Relaxed structures from a DFT study of an O vacancy near the interface of amorphous HfO2 on amorphous InGa3Zn2O8

They can include metastable forms and reference structures, such as a clean host or a free molecule. Learned potentials proposed many of the starting structures, and made any amorphous part.

A reaction's end (Ga30H2Hf40In10O159Zn20, charge +2), relaxed in r2SCAN:
261
Lattice="11 0 0 0 11 0 0 0 25.96" pbc="T T T"
Ga 0.869 4.828 0.245
O 0.689 1.293 0.321
Ga 1.825 9.284 0.516
O 0.717 7.839 0.64
O 4.215 10.979 0.647
O 4.523 5.724 0.713
O 3.488 8.448 0.893
Zn 4.743 1.881 0.998
O 10.247 5.752 0.985
In 9.707 2.447 1.084
O 7.662 9.951 1.335
Zn 7.252 0.86 1.714
O 1.831 5.463 1.728
O 7.189 5.868 1.714
Zn 7.089 7.956 1.804
In 9.755 9.874 1.85
O 0.995 10.298 1.861
Ga 1.391 1.272 2.102
O 6.209 2.601 2.133
Zn 5.737 4.56 2.145
Ga 4.489 9.761 2.089
O 3.141 2.013 2.175
O 9.153 7.794 2.188
O 0.554 3.01 2.349
Ga 0.494 6.75 2.276
O 9.321 0.881 2.465
In 3.459 6.758 2.47
O 8.843 3.678 2.561
Ga 8.884 5.539 2.551
Zn 2.666 3.815 2.726
O 5.224 8.068 2.85
O 5.743 0.047 2.97
O 1.673 7.869 3.11
O 4.25 4.907 3.378
O 3.308 10.158 3.442
O 10.575 5.769 3.57
Zn 4.032 0.987 3.716
Zn 7.537 2.795 3.667
Ga 1.476 9.663 3.715
Ga 0.192 4.046 3.885
O 1.157 0.729 4.013
O 10.283 9.652 3.972
O 8.142 6.092 4.245
Ga 6.745 10.649 4.45
In 10.079 0.814 4.517
In 9.097 7.942 4.457
O 1.917 4.245 4.558
O 7.133 8.883 4.608
Ga 5.466 7.892 4.703
O 8.002 1.002 4.909
O 3.435 6.9 4.853
O 10.251 2.963 5.031
O 6.556 3.595 5.061
Ga 3.47 5.06 5.176
O 3.672 1.949 5.272
Ga 7.207 5.205 5.533
O 1.609 9.325 5.572
O 5.88 6.444 5.708
O 5.879 0.226 5.96
In 1.893 1.212 6.019
Ga 2.756 8.038 6.117
Zn 5.049 2.899 6.174
O 4.579 8.697 6.309
O 9.747 7.897 6.429
O 10.82 0.327 6.532
Zn 0.02 9.313 6.695
Ga 7.455 1.096 6.77
Ga 10.454 3.402 6.81
O 4.075 4.531 6.842
Ga 4.744 10.377 7.107
O 7.946 5.194 7.242
O 1.057 2.634 7.316
O 10.544 5.152 7.288
O 3.031 -0.001 7.394
Zn 5.658 7.235 7.414
O 6.318 2.326 7.554
O 9.095 2.312 7.561
Ga 9.123 6.623 7.608
O 2.037 7.461 7.707
O 8.338 10.751 7.764
Ga 9.947 0.631 8.211
O 7.41 7.655 8.223
Zn 0.93 5.903 8.275
O 5.799 10.421 8.59
In 7.697 3.614 8.661
O 0.386 9.862 8.658
Ga 4.213 4.674 8.783
O 4.55 6.663 8.882
Ga 7.45 9.43 8.851
Ga 2.206 10.349 8.918
Zn 1.776 2.668 9.023
O 3.779 2.873 9.143
Zn 5.48 1.523 9.166
O 10.204 6.926 9.194
Ga 2.855 7.406 9.447
O 6.023 4.635 9.582
O 2.368 5.485 9.594
O 3.478 9.188 9.581
O 1.966 0.79 9.991
O 9.921 1.03 10.047
Ga 10.718 8.719 10.013
O 7.185 2.057 10.074
O 8.945 9.358 10.132
In 6.335 6.658 10.185
O 8.869 4.181 10.433
O 6.424 8.852 10.484
O 1.338 7.875 10.593
Ga 9.561 5.894 10.662
Ga 4.862 9.891 10.708
O 4.86 0.712 10.782
O 1.131 3.162 10.761
Ga 8.308 0.935 11.005
Zn 0.498 0.485 11.161
In 3.347 2.017 11.199
O 8.159 6.882 11.187
Ga 1.848 4.83 11.405
Zn 7.216 3.482 11.534
O 3.553 4.056 11.667
O 10.982 5.36 11.679
Ga 7.952 8.82 11.689
O 5.092 6.721 11.868
O 0.102 9.646 11.861
In 10.267 3.159 11.99
O 7.689 10.697 12.216
O 4.501 9.392 12.424
O 8.359 2.115 12.494
Ga 4.742 5.095 12.508
Ga 1.153 8.09 12.494
O 2.116 6.384 12.817
O 0.017 1.328 12.861
O 2.867 1.001 12.962
O 6.237 4.142 12.971
Zn 5.691 8.082 13.21
O 1.325 3.802 13.316
O 10.594 7.464 13.41
O 7.59 8.271 13.387
Zn 10.393 10.415 13.483
Zn 3.449 10.257 13.67
O 9.731 4.212 13.795
Hf 0.244 5.573 13.846
Hf 7.429 0.818 14.074
Hf 1.602 2.037 14.073
O 2.113 8.659 14.097
O 4.291 5.273 14.356
Zn 8.926 7.511 14.53
O 5.752 2.041 14.688
Hf 3.181 6.953 14.707
O 8.918 10.682 14.739
Hf 5.714 4.034 15.022
O 4.921 7.976 14.998
O 0.49 10.713 15.106
O 8.504 2.15 15.327
O 1.653 5.705 15.348
O 6.117 10.634 15.304
O 3.079 2.521 15.504
O 7.301 5.086 15.586
O 10.06 5.984 15.605
O 3.295 10.621 15.587
O 0.481 2.131 15.77
Hf 9.107 4.119 15.764
Hf 9.956 0.841 16.102
Hf 4.62 1.03 16.093
O 7.949 7.919 16.169
Hf 1.589 9.463 16.195
Hf 6.16 8.875 16.451
O 2.706 7.668 16.627
O 10.996 8.118 16.746
O 5.422 3.919 17.028
O 10.948 4.106 17.018
Hf 0.666 6.205 17.046
Hf 1.841 2.983 17.143
O 10.126 10.39 17.533
O 5.932 1.181 17.631
O 5.472 7.166 17.556
O 8.436 4.277 17.698
Hf 9.136 8.504 17.744
Hf 6.842 5.623 17.791
O 9.524 1.836 17.889
O 3.485 1.875 17.908
O 7.509 9.725 17.924
O 2.175 4.824 17.989
O 2.212 10.03 17.995
O 4.973 9.657 18.057
Hf 3.685 8.053 18.462
O 1.044 1.758 18.588
O 8.247 6.851 18.682
Hf 5.28 2.833 18.791
Hf 10.034 3.652 18.861
O 10.756 5.765 18.898
O 1.647 7.502 19.015
Hf 6.417 10.933 19.224
Hf 10.082 0.441 19.261
Hf 2.636 0.525 19.333
O 6.066 4.759 19.417
O 10.142 8.454 19.59
O 3.83 6.392 19.673
O 6.911 2.065 19.799
Hf 1.797 5.608 19.873
O 4.598 0.888 20.017
O 8.83 4.519 20.235
O 0.759 10.762 20.221
O 8.4 10.792 20.168
O 0.72 3.912 20.301
O 3.218 9.233 20.283
O 4.18 3.414 20.424
Hf 9.465 6.47 20.426
O 9.823 2.111 20.488
Hf 0.923 8.748 20.524
O 6.199 9.753 21.001
O 2.326 1.62 21.177
Hf 4.78 5.274 21.155
Hf 7.662 3.2 21.281
O 0.439 6.791 21.295
O 8.072 7.673 21.311
Hf 0.53 2.361 21.546
O 2.661 5.547 21.743
Hf 8.166 9.601 21.833
Hf 4.515 9.047 21.867
Hf 4.21 1.988 21.986
O 6.67 4.857 21.974
O 5.331 7.144 21.999
O 10.336 9.39 22.078
O 9.164 5.692 22.438
O 6.239 2.106 22.501
O 2.122 8.449 22.513
O 4.214 10.951 22.526
O 4.25 3.944 22.899
Hf 7.26 6.635 22.921
O 8.708 2.82 22.985
O 0.494 3.592 23.12
Hf 1.589 6.49 23.091
O 0.362 0.991 23.264
H 2.097 9.013 23.328
O 7.273 8.669 23.515
O 8.681 10.776 23.526
Hf 10.636 10.216 23.822
Hf 9.598 4.415 23.93
H 0.08 8.14 24.04
O 4.326 8.909 24.006
O 3.146 1.674 24.054
Hf 7.11 2.164 24.402
O 5.808 5.927 24.449
O 3.109 6.35 24.373
O 0.264 5.843 24.566
Hf 3.952 10.851 24.556
O 6.047 0.266 24.68
Hf 1.271 2.236 24.654
O 8.506 6.411 24.706
Hf 4.177 4.455 24.791
O 1.846 10.053 24.786
O 8.021 3.855 25.149
Hf 7.488 9.949 25.178
O 5.416 2.954 25.388
Hf 4.656 7.428 25.359
O 10.677 3.491 25.527
O 2.331 3.864 25.455
Hf 10.082 7.323 25.556
O 9.633 9.382 25.55
Zn 7.152 5.422 25.832
O 8.201 1.201 25.873
O 6.327 8.341 25.951

A reaction's end (Ga30H2Hf40In10O159Zn20, charge +2), relaxed in r2SCAN:
261
Lattice="11 0 0 0 11 0 0 0 25.96" pbc="T T T"
Ga 0.931 4.979 0.122
O 0.638 1.354 0.334
O 0.693 7.829 0.618
Ga 1.81 9.28 0.559
O 4.229 10.985 0.649
O 4.549 5.737 0.738
O 3.483 8.447 0.898
Zn 4.748 1.879 0.971
In 9.736 2.514 1.067
O 10.242 5.68 1.074
O 7.64 9.99 1.325
Zn 7.257 0.899 1.693
O 1.845 5.483 1.694
O 7.196 5.848 1.726
Zn 7.044 7.949 1.78
In 9.729 9.944 1.818
O 9.128 7.819 1.877
O 0.966 10.315 1.879
Ga 1.374 1.287 2.107
O 6.204 2.6 2.14
Zn 5.719 4.551 2.144
Ga 4.494 9.778 2.08
O 3.131 2.018 2.16
Ga 0.54 6.725 2.304
O 0.555 3.013 2.404
O 9.328 0.926 2.467
In 3.49 6.759 2.455
O 8.854 3.658 2.614
Ga 8.872 5.497 2.579
Zn 2.629 3.823 2.707
O 5.235 8.085 2.85
O 5.739 0.062 2.975
O 1.699 7.888 3.083
O 4.233 4.899 3.378
O 3.314 10.172 3.439
O 10.562 5.821 3.61
Zn 4.036 1.012 3.7
Zn 7.521 2.768 3.683
Ga 1.496 9.675 3.708
Ga 0.172 4.066 3.913
O 10.199 9.612 3.922
O 1.141 0.708 4.027
O 8.127 6.145 4.228
Ga 6.737 10.659 4.448
In 10.066 0.825 4.517
In 9.081 7.957 4.522
O 1.899 4.289 4.554
O 7.128 8.893 4.61
Ga 5.45 7.906 4.706
O 3.449 6.916 4.844
O 7.993 1.012 4.914
O 6.544 3.626 5.048
O 10.24 2.975 5.055
Ga 3.466 5.07 5.167
O 3.662 1.967 5.263
Ga 7.205 5.225 5.531
O 1.579 9.299 5.552
O 5.891 6.467 5.713
O 5.871 0.231 5.961
In 1.887 1.224 6.017
Ga 2.751 8.04 6.114
Zn 5.043 2.914 6.171
O 4.57 8.707 6.309
O 10.808 0.323 6.526
O 9.748 7.905 6.471
Zn 0.032 9.314 6.727
Ga 7.445 1.095 6.78
Ga 10.444 3.408 6.832
O 4.071 4.548 6.835
Ga 4.736 10.386 7.111
O 7.953 5.195 7.231
O 1.048 2.632 7.321
O 10.54 5.157 7.306
Zn 5.652 7.246 7.42
O 3.014 10.992 7.38
O 6.311 2.336 7.548
O 9.087 2.312 7.571
Ga 9.115 6.626 7.638
O 2.028 7.474 7.704
O 8.334 10.749 7.762
Ga 9.941 0.633 8.214
O 7.407 7.655 8.225
Zn 0.924 5.914 8.289
O 5.797 10.429 8.588
In 7.689 3.619 8.665
O 0.382 9.871 8.665
Ga 4.204 4.684 8.78
O 4.543 6.676 8.882
Ga 7.447 9.432 8.855
Ga 2.204 10.358 8.921
Zn 1.775 2.675 9.025
O 3.776 2.88 9.132
Zn 5.471 1.542 9.168
O 10.202 6.932 9.212
Ga 2.852 7.418 9.446
O 6.015 4.647 9.563
O 2.369 5.493 9.588
O 3.479 9.2 9.572
O 1.96 0.798 9.988
O 9.919 1.032 10.048
Ga 10.713 8.73 10.027
O 7.18 2.061 10.074
O 8.938 9.364 10.132
In 6.327 6.661 10.191
O 8.86 4.186 10.432
O 6.421 8.855 10.48
O 1.342 7.886 10.588
Ga 9.553 5.896 10.676
Ga 4.864 9.901 10.703
O 4.849 0.721 10.775
O 1.136 3.17 10.762
Ga 8.305 0.939 11.007
Zn 0.498 0.487 11.165
In 3.338 2.027 11.202
O 8.15 6.888 11.189
Ga 1.852 4.841 11.404
Zn 7.226 3.483 11.546
O 3.556 4.064 11.654
O 10.98 5.355 11.675
Ga 7.947 8.826 11.693
O 5.091 6.722 11.873
O 0.089 9.645 11.855
In 10.275 3.155 11.995
O 7.683 10.701 12.216
O 4.51 9.395 12.415
O 8.363 2.116 12.494
Ga 4.741 5.095 12.512
Ga 1.151 8.089 12.491
O 2.113 6.375 12.799
O 0.015 1.324 12.861
O 2.857 1.003 12.952
O 6.227 4.129 12.971
Zn 5.694 8.086 13.214
O 1.319 3.789 13.323
O 10.592 7.461 13.399
O 7.595 8.276 13.392
Zn 10.374 10.421 13.48
Zn 3.457 10.263 13.655
O 9.724 4.211 13.787
Hf 0.242 5.568 13.837
Hf 7.422 0.821 14.084
Hf 1.603 2.026 14.089
O 2.117 8.657 14.074
O 4.282 5.27 14.354
Zn 8.934 7.525 14.544
O 5.742 2.035 14.704
Hf 3.185 6.96 14.701
O 8.907 10.684 14.749
Hf 5.697 4.027 15.03
O 4.927 7.975 14.995
O 0.471 10.71 15.095
O 8.502 2.151 15.333
O 1.649 5.719 15.328
O 6.121 10.633 15.299
O 3.077 2.514 15.517
O 7.289 5.088 15.572
O 10.054 5.983 15.59
O 3.285 10.626 15.556
O 0.487 2.108 15.79
Hf 9.093 4.121 15.755
Hf 9.948 0.837 16.122
Hf 4.615 1.011 16.115
O 7.968 7.921 16.187
Hf 1.58 9.464 16.175
Hf 6.18 8.883 16.448
O 2.705 7.678 16.615
O 10.988 8.12 16.745
O 5.413 3.932 17.026
O 10.942 4.099 17.006
Hf 0.644 6.201 17.02
Hf 1.84 2.959 17.165
O 5.952 1.188 17.636
O 5.469 7.195 17.552
O 10.121 10.396 17.556
O 8.424 4.289 17.687
Hf 6.84 5.65 17.775
Hf 9.15 8.51 17.786
O 9.522 1.838 17.906
O 3.494 1.863 17.92
O 7.503 9.713 17.947
O 2.204 10.067 17.938
O 2.177 4.833 17.964
O 4.963 9.704 18.004
Hf 3.681 8.107 18.436
O 1.041 1.727 18.599
O 8.235 6.854 18.685
Hf 5.298 2.834 18.785
Hf 10.02 3.663 18.848
O 10.745 5.792 18.865
O 1.658 7.544 19.027
Hf 6.418 10.938 19.243
Hf 10.111 0.448 19.288
Hf 2.65 0.485 19.359
O 6.058 4.79 19.397
O 10.131 8.45 19.641
O 3.838 6.465 19.681
O 6.93 2.083 19.801
Hf 1.804 5.631 19.826
O 4.618 0.904 20.03
O 0.724 3.932 20.23
O 8.838 4.53 20.238
O 3.216 9.384 20.192
O 0.769 10.732 20.248
O 8.402 10.803 20.181
O 4.217 3.409 20.419
Hf 9.459 6.495 20.426
O 9.85 2.126 20.509
Hf 0.991 8.726 20.584
O 6.149 9.745 21.008
Hf 4.8 5.282 21.113
O 2.33 1.65 21.183
Hf 7.682 3.211 21.29
O 0.412 6.723 21.279
O 8.031 7.682 21.3
Hf 0.563 2.459 21.54
O 2.681 5.415 21.674
Hf 8.078 9.601 21.816
Hf 4.365 9.001 21.895
Hf 4.237 1.973 21.971
O 6.674 4.866 21.962
O 5.311 7.143 22.027
O 2.269 8.241 22.25
O 10.325 9.37 22.203
O 9.136 5.738 22.443
O 6.272 2.096 22.501
O 4.167 10.935 22.533
O 4.29 3.924 22.886
Hf 7.245 6.645 22.922
O 8.734 2.882 22.999
Hf 1.692 6.464 22.981
O 0.538 3.709 23.117
O 0.325 1.119 23.268
O 7.292 8.675 23.537
O 8.589 10.891 23.49
Hf 10.521 10.406 23.814
Hf 9.619 4.498 23.943
H 0.358 8.255 23.929
O 4.292 8.905 24.029
O 3.147 1.706 24.075
H 0.987 8.627 24.161
Hf 7.162 2.151 24.39
O 3.147 6.308 24.36
O 5.82 5.916 24.462
O 0.22 6.035 24.574
Hf 3.872 10.84 24.56
O 6.029 0.29 24.694
Hf 1.285 2.302 24.673
O 8.494 6.397 24.74
Hf 4.221 4.437 24.756
O 1.839 10.167 24.904
O 8.084 3.834 25.199
Hf 7.441 9.97 25.172
O 5.473 2.968 25.396
O 2.364 3.909 25.445
Hf 4.639 7.419 25.352
O 10.734 3.586 25.523
O 9.635 9.382 25.471
Zn 7.128 5.361 25.843
O 8.252 1.198 25.869
Hf 9.873 7.312 25.866
O 6.31 8.352 25.948

A reaction's end (Ga30H2Hf40In10O159Zn20, charge +2), relaxed in r2SCAN:
261
Lattice="11 0 0 0 11 0 0 0 25.96" pbc="T T T"
O 6.3 8.335 0.001
O 0.579 1.323 0.375
O 0.723 7.853 0.65
Ga 1.835 9.295 0.551
O 4.277 10.968 0.654
Ga 0.904 4.416 0.773
O 4.526 5.688 0.76
O 10.388 5.701 0.947
O 3.489 8.434 0.929
Zn 4.755 1.866 0.998
In 9.502 2.429 0.977
O 7.702 9.871 1.355
Zn 7.234 0.774 1.75
O 7.23 5.865 1.695
Zn 7.117 7.919 1.782
In 9.784 9.836 1.828
O 1.908 5.479 1.928
O 0.988 10.31 1.881
Ga 1.366 1.302 2.085
O 6.21 2.601 2.132
Zn 5.745 4.578 2.118
Ga 4.504 9.743 2.089
O 3.142 1.996 2.183
O 0.625 3.169 2.285
Ga 0.51 6.787 2.27
O 9.214 7.731 2.26
O 9.305 0.88 2.431
O 8.858 3.683 2.542
In 3.476 6.77 2.539
Ga 8.903 5.55 2.579
Zn 2.862 3.74 2.945
O 5.25 8.066 2.873
O 5.77 0.021 2.99
O 1.664 7.905 3.141
O 3.315 10.155 3.439
O 4.35 4.928 3.477
Zn 7.533 2.822 3.648
O 10.59 5.788 3.574
Zn 4.049 0.951 3.724
Ga 1.47 9.688 3.714
Ga 0.283 4.118 3.925
O 1.146 0.812 3.976
O 10.29 9.682 3.972
O 8.142 6.085 4.269
In 10.073 0.837 4.487
In 9.124 7.94 4.464
Ga 6.771 10.646 4.481
O 1.98 4.259 4.659
Ga 5.502 7.905 4.722
O 7.159 8.884 4.662
O 8.014 1.014 4.909
O 3.428 6.94 4.867
O 10.312 2.99 5.001
O 6.596 3.569 5.099
O 3.67 1.971 5.24
Ga 3.542 5.128 5.253
Ga 7.203 5.201 5.55
O 1.63 9.402 5.581
O 5.851 6.426 5.717
O 5.88 0.259 5.961
In 1.893 1.232 6.011
Ga 2.764 8.097 6.119
Zn 5.054 2.886 6.176
O 4.599 8.718 6.318
O 9.779 7.905 6.427
O 10.824 0.355 6.512
Zn 0.02 9.346 6.684
Ga 7.471 1.135 6.767
Ga 10.466 3.416 6.793
O 4.116 4.526 6.888
Ga 4.759 10.401 7.117
O 1.057 2.639 7.323
O 7.946 5.213 7.258
O 10.553 5.167 7.268
O 3.049 0.035 7.394
Zn 5.67 7.244 7.424
O 9.097 2.334 7.537
O 6.319 2.339 7.567
Ga 9.13 6.641 7.605
O 2.052 7.475 7.694
O 8.346 10.773 7.749
Ga 9.955 0.653 8.197
O 7.427 7.677 8.197
Zn 0.939 5.917 8.259
O 0.396 9.877 8.644
O 5.813 10.438 8.598
In 7.702 3.628 8.667
Ga 4.221 4.677 8.818
Ga 7.464 9.445 8.836
O 4.562 6.673 8.892
Ga 2.215 10.367 8.908
Zn 1.782 2.677 9.027
Zn 5.485 1.54 9.177
O 3.783 2.874 9.157
O 10.219 6.934 9.187
Ga 2.865 7.419 9.438
O 6.029 4.638 9.612
O 2.376 5.494 9.585
O 3.489 9.203 9.558
O 1.969 0.797 9.991
O 9.929 1.044 10.033
Ga 10.727 8.732 10
O 7.195 2.067 10.071
O 8.953 9.371 10.112
In 6.34 6.665 10.196
O 8.876 4.186 10.431
O 6.432 8.851 10.467
O 1.351 7.886 10.581
Ga 9.572 5.898 10.653
Ga 4.876 9.901 10.689
O 4.868 0.721 10.789
O 1.134 3.173 10.76
Ga 8.318 0.945 10.997
Zn 0.499 0.486 11.154
In 3.348 2.021 11.205
O 8.172 6.893 11.168
Ga 1.851 4.841 11.4
Zn 7.222 3.489 11.538
O 3.554 4.062 11.662
O 10.984 5.363 11.676
Ga 7.96 8.831 11.669
O 0.091 9.642 11.844
O 5.098 6.715 11.876
In 10.274 3.161 11.993
O 7.694 10.703 12.199
O 4.509 9.389 12.399
O 8.362 2.118 12.49
Ga 4.748 5.089 12.511
Ga 1.152 8.085 12.48
O 2.112 6.371 12.804
O 0.014 1.323 12.85
O 2.86 0.998 12.955
O 6.232 4.124 12.981
Zn 5.696 8.089 13.201
O 1.31 3.787 13.323
O 10.598 7.46 13.402
O 7.594 8.276 13.361
Zn 10.375 10.422 13.464
Zn 3.456 10.253 13.643
O 9.715 4.215 13.791
Hf 0.237 5.564 13.844
Hf 7.419 0.819 14.065
Hf 1.6 2.023 14.082
O 2.118 8.651 14.065
O 4.277 5.257 14.355
Zn 8.935 7.529 14.506
O 5.736 2.023 14.692
Hf 3.176 6.944 14.691
O 8.905 10.686 14.728
Hf 5.687 4.01 15.027
O 4.914 7.963 14.979
O 0.47 10.712 15.083
O 8.492 2.153 15.322
O 1.649 5.696 15.339
O 6.113 10.621 15.29
O 3.074 2.509 15.511
O 7.269 5.073 15.597
O 10.053 5.98 15.601
O 3.289 10.606 15.552
O 0.479 2.111 15.778
Hf 9.092 4.126 15.765
Hf 9.938 0.843 16.098
Hf 4.604 1.004 16.098
O 7.946 7.948 16.121
Hf 1.576 9.458 16.155
Hf 6.147 8.866 16.432
O 2.696 7.658 16.61
O 10.992 8.115 16.717
O 5.402 3.898 17.041
O 10.932 4.09 17.01
Hf 0.668 6.206 17.035
Hf 1.822 2.963 17.16
O 5.456 7.142 17.54
O 10.08 10.389 17.52
O 5.907 1.153 17.639
O 8.419 4.264 17.7
Hf 9.124 8.514 17.703
Hf 6.789 5.573 17.779
O 3.459 1.847 17.915
O 9.495 1.823 17.892
O 7.473 9.694 17.931
O 2.135 10.078 17.929
O 2.161 4.808 18.004
O 4.936 9.648 18.008
Hf 3.672 8.04 18.441
O 1.002 1.771 18.613
O 8.208 6.841 18.618
Hf 5.249 2.789 18.805
Hf 10.021 3.628 18.86
O 10.74 5.741 18.861
O 1.64 7.487 19.002
Hf 6.375 10.886 19.247
Hf 10.039 0.417 19.264
Hf 2.619 0.481 19.341
O 6.046 4.721 19.434
O 10.105 8.428 19.549
O 3.828 6.42 19.705
O 6.891 2.032 19.797
Hf 1.757 5.59 19.887
O 4.582 0.885 20.021
O 8.81 4.518 20.239
O 3.195 9.358 20.156
O 0.71 10.754 20.231
O 8.361 10.758 20.179
O 0.677 3.895 20.325
Hf 9.417 6.508 20.286
O 4.161 3.396 20.445
O 9.769 2.089 20.503
Hf 0.954 8.73 20.537
O 6.126 9.7 21.004
O 2.312 1.598 21.174
Hf 4.753 5.251 21.159
Hf 7.639 3.183 21.255
O 0.382 6.753 21.255
O 8.035 7.627 21.327
Hf 0.508 2.306 21.536
O 2.645 5.497 21.732
Hf 8.103 9.564 21.834
Hf 4.337 9.016 21.883
Hf 4.177 1.97 22.004
O 6.679 4.862 21.983
O 5.27 7.122 22.059
O 10.307 9.283 22.079
O 2.204 8.396 22.246
O 9.219 5.709 22.389
O 6.214 2.09 22.491
O 4.156 10.918 22.531
H 9.863 6.347 22.736
O 4.233 3.934 22.929
Hf 7.138 6.643 22.941
O 8.637 2.879 23.008
Hf 1.688 6.631 23.027
O 0.448 3.461 23.163
O 0.369 0.916 23.254
O 7.245 8.632 23.535
O 8.687 10.72 23.51
Hf 10.662 10.134 23.795
Hf 9.639 4.323 24.029
O 4.27 8.868 24.036
O 3.149 1.686 24.053
H 0.322 8.23 24.119
O 0.122 5.932 24.199
Hf 7.035 2.114 24.398
O 3.113 6.291 24.41
O 5.804 5.886 24.495
O 6.038 0.233 24.632
Hf 3.89 10.806 24.562
Hf 1.256 2.163 24.661
O 8.527 6.296 24.683
Hf 4.093 4.425 24.826
O 1.862 10.213 24.924
Hf 7.493 9.922 25.176
O 8.111 3.701 25.332
O 5.417 2.947 25.388
Hf 4.636 7.398 25.395
Hf 10.204 7.221 25.457
O 9.621 9.275 25.501
O 10.703 3.48 25.556
O 2.308 3.764 25.605
Zn 7.177 5.335 25.822
O 8.127 1.081 25.858
